Relaxed surfaces of Ti4GaN3 (P63/mmc)

Miller indices refer to the conventional cell with roughly a = 3.0 Å, c = 23.2 Å. A slab's termination, or an adsorbate's site, needn't be the most stable one. Unless it was free, the lattice is the bulk crystal's, which may come from another functional.

A (10-10) slab (8 Ga, 24 N and 32 Ti atoms), relaxed in r2SCAN with the first 40 atoms held:
64
Lattice="2.9882 0 0 0 23.0888 0 0 0 29.3645" pbc="T T F"
Ti 1.494 1.259 11.663
Ti 1.494 10.285 11.663
N 1.494 14.007 11.663
N 1.494 20.626 11.663
N 0 2.462 12.526
N 0 9.082 12.526
Ti 0 12.803 12.526
Ga 0 17.317 12.526
Ti 0 21.83 12.526
N 1.494 0 13.388
Ti 1.494 3.602 13.388
Ti 1.494 7.942 13.388
N 1.494 11.544 13.388
Ti 1.494 15.146 13.388
Ti 1.494 19.487 13.388
Ti 0 1.259 14.251
Ga 0 5.772 14.251
Ti 0 10.285 14.251
N 0 14.007 14.251
N 0 20.626 14.251
N 1.494 2.462 15.114
N 1.494 9.082 15.114
Ti 1.494 12.803 15.114
Ga 1.494 17.317 15.114
Ti 1.494 21.83 15.114
N 0 0 15.976
Ti 0 3.602 15.976
Ti 0 7.942 15.976
N 0 11.544 15.976
Ti 0 15.146 15.976
Ti 0 19.487 15.976
Ti 1.494 1.259 16.839
Ga 1.494 5.772 16.839
Ti 1.494 10.285 16.839
N 1.494 14.007 16.839
N 1.494 20.626 16.839
N 0 2.462 17.701
N 0 9.082 17.701
Ti 0 12.803 17.701
Ti 0 21.83 17.701
Ga 0 17.317 7.566
Ti 1.494 15.092 8.372
Ti 1.494 19.541 8.372
N 0 13.903 9.023
N 0 20.73 9.023
Ti 1.494 12.789 10.044
Ga 1.494 17.317 9.973
Ti 1.494 21.844 10.044
N 0 0.083 10.751
N 0 11.462 10.751
Ti 0 15.15 10.792
Ti 0 19.483 10.792
Ti 1.494 3.606 18.572
Ti 1.494 7.938 18.572
N 1.494 11.627 18.613
N 1.494 23.006 18.613
Ti 0 1.245 19.321
Ti 0 10.299 19.321
Ga 0 5.772 19.391
N 1.494 2.358 20.342
N 1.494 9.186 20.342
Ti 0 3.547 20.993
Ti 0 7.997 20.993
Ga 1.494 5.772 21.798

A (10-11) slab (8 Ga, 24 N and 32 Ti atoms), relaxed in r2SCAN with the first 38 atoms held:
64
Lattice="2.9882 0 0 1.4941 23.2334 0 0 0 29.4601" pbc="T T F"
N 2.988 10.896 11.609
Ti 1.494 21.214 11.897
Ti 2.988 14.476 12.01
N 2.988 1.678 12.312
Ti 1.494 9.549 12.326
Ti 2.988 18.789 12.493
N 1.494 13.247 12.74
N 2.988 22.369 12.895
N 2.988 8.257 13.049
Ti 1.494 2.715 13.296
Ti 2.988 11.955 13.464
N 1.494 19.826 13.478
Ti 1.494 7.028 13.779
Ti 2.988 0.29 13.892
Ga 2.988 16.44 13.966
N 1.494 10.608 14.181
Ga 2.988 4.775 14.395
Ti 2.988 20.925 14.469
Ti 1.494 14.187 14.582
N 1.494 1.39 14.883
Ti 2.988 9.261 14.898
Ti 1.494 18.501 15.065
N 2.988 12.959 15.312
N 1.494 22.08 15.466
N 1.494 7.969 15.621
Ti 2.988 2.426 15.868
Ti 1.494 11.667 16.035
N 2.988 19.537 16.049
Ti 2.988 6.74 16.351
Ti 1.494 0.002 16.464
Ga 1.494 16.152 16.538
N 2.988 10.32 16.752
Ga 1.494 4.487 16.967
Ti 1.494 20.637 17.041
Ti 2.988 13.899 17.154
N 2.988 1.102 17.455
Ti 1.494 8.972 17.469
N 1.494 12.67 17.884
Ti 2.988 19.472 7.583
N 1.494 20.546 8.295
Ga 2.988 16.901 8.827
Ti 2.988 21.512 9.455
Ti 1.494 14.697 9.566
Ti 1.494 19.068 9.886
N 2.988 13.458 10.101
N 1.494 22.713 10.335
N 2.988 20.121 10.914
Ti 1.494 12.254 10.995
Ti 1.494 0.466 11.427
Ga 1.494 16.743 11.369
N 2.988 21.706 18.072
N 2.988 7.69 18.187
Ti 1.494 2.139 18.447
Ti 2.988 11.291 18.481
Ti 1.494 6.445 18.923
Ti 1.494 22.943 18.931
N 1.494 10.077 19.333
Ga 2.988 4.201 19.501
Ti 2.988 8.697 19.935
N 1.494 0.705 20.067
Ti 2.988 1.812 20.848
N 1.494 7.486 20.827
Ti 2.988 6.232 21.339
Ga 1.494 3.933 21.895

A (10-12) slab (10 Ga, 30 N and 40 Ti atoms), relaxed in r2SCAN:
80
Lattice="2.9882 0 0 0 23.6618 0 0 0 31.4268" pbc="T T F"
Ti 0 18.981 7.605
N 1.494 19.96 8.429
Ga 0 16.349 8.576
Ti 1.494 14.124 9.103
N 0 12.838 9.502
Ti 0 20.793 9.691
Ti 1.494 18.347 9.878
Ti 1.494 11.547 10.257
N 0 10.139 10.681
N 1.494 21.881 10.66
N 0 19.281 11.018
Ga 1.494 15.94 11.124
Ti 1.494 8.835 11.362
Ti 0 13.664 11.503
N 0 7.394 11.717
Ti 0 22.767 11.811
N 1.494 12.353 12.104
Ti 1.494 20.257 12.122
Ti 1.494 6.171 12.358
Ti 0 17.828 12.469
N 1.494 0.241 12.744
Ga 0 3.8 12.702
Ti 0 11.014 12.691
N 1.494 9.589 13.2
N 0 21.332 13.186
N 1.494 18.723 13.566
Ti 0 1.191 13.741
Ga 0 15.368 13.693
Ti 0 8.158 13.767
Ti 1.494 13.095 14.03
N 1.494 6.804 14.302
Ti 1.494 22.404 14.305
N 0 11.802 14.628
Ti 0 19.766 14.627
Ti 0 5.513 14.884
Ga 1.494 3.182 15.092
Ti 1.494 17.273 15.054
Ti 1.494 10.405 15.169
N 0 23.453 15.318
N 0 9.001 15.713
N 1.494 20.832 15.713
N 0 18.21 16.109
Ti 1.494 7.597 16.257
Ga 1.494 14.819 16.335
Ti 1.494 0.728 16.373
Ti 0 12.488 16.543
N 0 6.199 16.799
Ti 0 21.897 16.8
N 1.494 11.198 17.125
Ti 1.494 19.259 17.122
Ti 1.494 4.907 17.396
Ga 0 2.633 17.734
Ti 0 9.843 17.66
Ti 0 16.81 17.686
N 1.494 22.94 17.861
N 1.494 8.412 18.226
N 0 20.331 18.241
Ti 0 6.987 18.736
Ga 0 14.201 18.725
N 1.494 17.76 18.683
Ti 0 0.173 18.958
Ti 1.494 11.83 19.069
N 1.494 5.648 19.323
Ti 1.494 21.406 19.305
Ti 0 18.896 19.616
N 0 10.607 19.71
Ti 0 4.337 19.924
Ti 1.494 9.166 20.065
Ga 1.494 2.061 20.303
N 0 22.382 20.408
N 0 7.862 20.746
N 1.494 19.782 20.767
Ti 1.494 6.454 21.17
Ti 1.494 23.316 21.549
Ti 0 20.87 21.736
N 0 5.163 21.925
Ti 1.494 3.877 22.324
Ga 0 1.652 22.851
N 1.494 21.703 22.998
Ti 0 22.682 23.822

A (20-23) slab (18 Ga, 54 N and 72 Ti atoms), relaxed in r2SCAN with the first 85 atoms held:
144
Lattice="2.9882 0 0 1.4941 46.8257 0 0 0 29.8651" pbc="T T F"
Ti 2.988 14.079 11.734
Ti 1.494 9.142 11.779
Ti 1.494 30.173 11.816
Ti 2.988 35.109 11.771
N 2.988 45.538 11.775
Ti 1.494 20.813 11.992
N 1.494 42.967 12.218
Ga 2.988 27.889 12.307
Ti 1.494 2.265 12.372
N 2.988 7.812 12.43
N 1.494 12.812 12.396
N 1.494 33.725 12.413
Ti 2.988 18.359 12.454
Ga 2.988 39.56 12.52
N 1.494 24.482 12.609
Ti 1.494 46.637 12.835
Ti 2.988 11.482 13.047
Ti 1.494 37.277 13.01
Ti 1.494 6.545 13.092
N 2.988 21.911 13.051
Ti 2.988 32.34 13.055
Ti 2.988 44.011 13.268
N 1.494 19.34 13.494
Ga 2.988 4.262 13.583
Ti 2.988 25.463 13.648
N 1.494 10.097 13.689
N 1.494 31.011 13.706
N 2.988 36.01 13.672
Ti 1.494 41.557 13.73
Ga 2.988 15.933 13.796
N 1.494 0.855 13.885
Ti 1.494 23.01 14.111
Ti 2.988 8.713 14.331
Ti 1.494 13.65 14.286
Ti 1.494 34.68 14.323
N 1.494 45.109 14.327
Ti 2.988 29.744 14.368
Ti 2.988 20.384 14.544
N 2.988 42.538 14.77
Ti 2.988 1.836 14.924
N 2.988 12.383 14.948
Ga 1.494 27.46 14.859
N 1.494 7.383 14.982
Ti 1.494 17.93 15.006
N 2.988 33.296 14.965
Ga 1.494 39.131 15.072
N 2.988 24.053 15.161
Ti 2.988 46.208 15.387
Ti 2.988 6.116 15.644
Ti 1.494 11.053 15.599
N 1.494 21.482 15.603
Ti 1.494 31.911 15.607
Ti 2.988 36.848 15.562
Ti 1.494 43.582 15.82
N 2.988 18.911 16.046
Ga 1.494 3.833 16.135
N 2.988 9.668 16.241
Ti 1.494 25.034 16.2
N 1.494 35.581 16.224
Ga 1.494 15.504 16.348
N 2.988 30.581 16.258
Ti 2.988 41.128 16.282
N 2.988 0.426 16.437
Ti 2.988 22.581 16.663
Ti 2.988 13.22 16.838
Ti 1.494 8.284 16.883
Ti 1.494 29.315 16.92
Ti 2.988 34.251 16.875
N 2.988 44.68 16.879
Ti 1.494 19.954 17.096
N 1.494 42.109 17.322
Ga 2.988 27.031 17.411
Ti 1.494 1.407 17.476
N 2.988 6.954 17.534
N 1.494 11.954 17.5
N 1.494 32.867 17.517
Ti 2.988 17.501 17.558
Ga 2.988 38.702 17.624
N 1.494 23.624 17.713
Ti 1.494 45.779 17.939
Ti 1.494 36.419 18.115
Ti 1.494 5.687 18.196
Ti 2.988 10.624 18.151
N 2.988 21.053 18.155
Ti 2.988 31.482 18.159
Ti 2.988 19.237 7.582
Ga 2.988 40.374 7.63
Ti 1.494 38.054 8.063
N 1.494 20.274 8.334
N 2.988 36.766 8.504
Ga 2.988 16.638 8.71
Ti 1.494 42.428 8.797
Ti 1.494 14.404 9.316
Ti 1.494 35.509 9.326
Ti 2.988 21.191 9.536
N 2.988 43.496 9.63
N 2.988 13.136 9.782
Ti 1.494 18.745 9.876
N 2.988 34.104 9.853
Ga 1.494 39.975 10.011
N 2.988 25.036 10.287
N 1.494 22.296 10.489
Ti 2.988 37.704 10.454
Ti 1.494 11.874 10.601
Ti 1.494 32.827 10.624
Ti 1.494 44.43 10.819
N 2.988 19.761 10.946
N 2.988 10.45 11.078
Ti 1.494 25.842 11.089
N 2.988 31.4 11.097
N 1.494 36.42 11.124
Ga 1.494 16.368 11.229
Ti 2.988 41.978 11.17
Ti 2.988 23.419 11.417
N 2.988 1.443 11.613
Ti 2.988 43.23 18.248
N 1.494 18.408 18.638
Ga 2.988 3.378 18.68
Ti 2.988 24.592 18.758
N 1.494 30.162 18.808
N 2.988 35.195 18.838
N 1.494 9.32 18.852
N 1.494 0.005 19.014
Ti 1.494 22.164 19.225
Ti 2.988 7.896 19.329
Ti 1.494 33.765 19.305
N 1.494 44.19 19.438
Ti 2.988 19.594 19.527
Ti 2.988 28.873 19.492
Ga 1.494 26.569 19.959
Ti 2.988 0.945 20.059
N 1.494 6.638 20.148
N 2.988 32.491 20.073
N 2.988 23.207 20.302
Ti 2.988 45.245 20.281
Ti 2.988 5.368 20.605
Ti 1.494 31.089 20.599
N 1.494 20.558 20.714
Ga 1.494 3.096 21.082
Ti 1.494 24.145 21.349
N 2.988 29.844 21.428
Ti 2.988 21.614 21.559
Ti 1.494 28.567 21.882
Ga 2.988 26.299 22.363
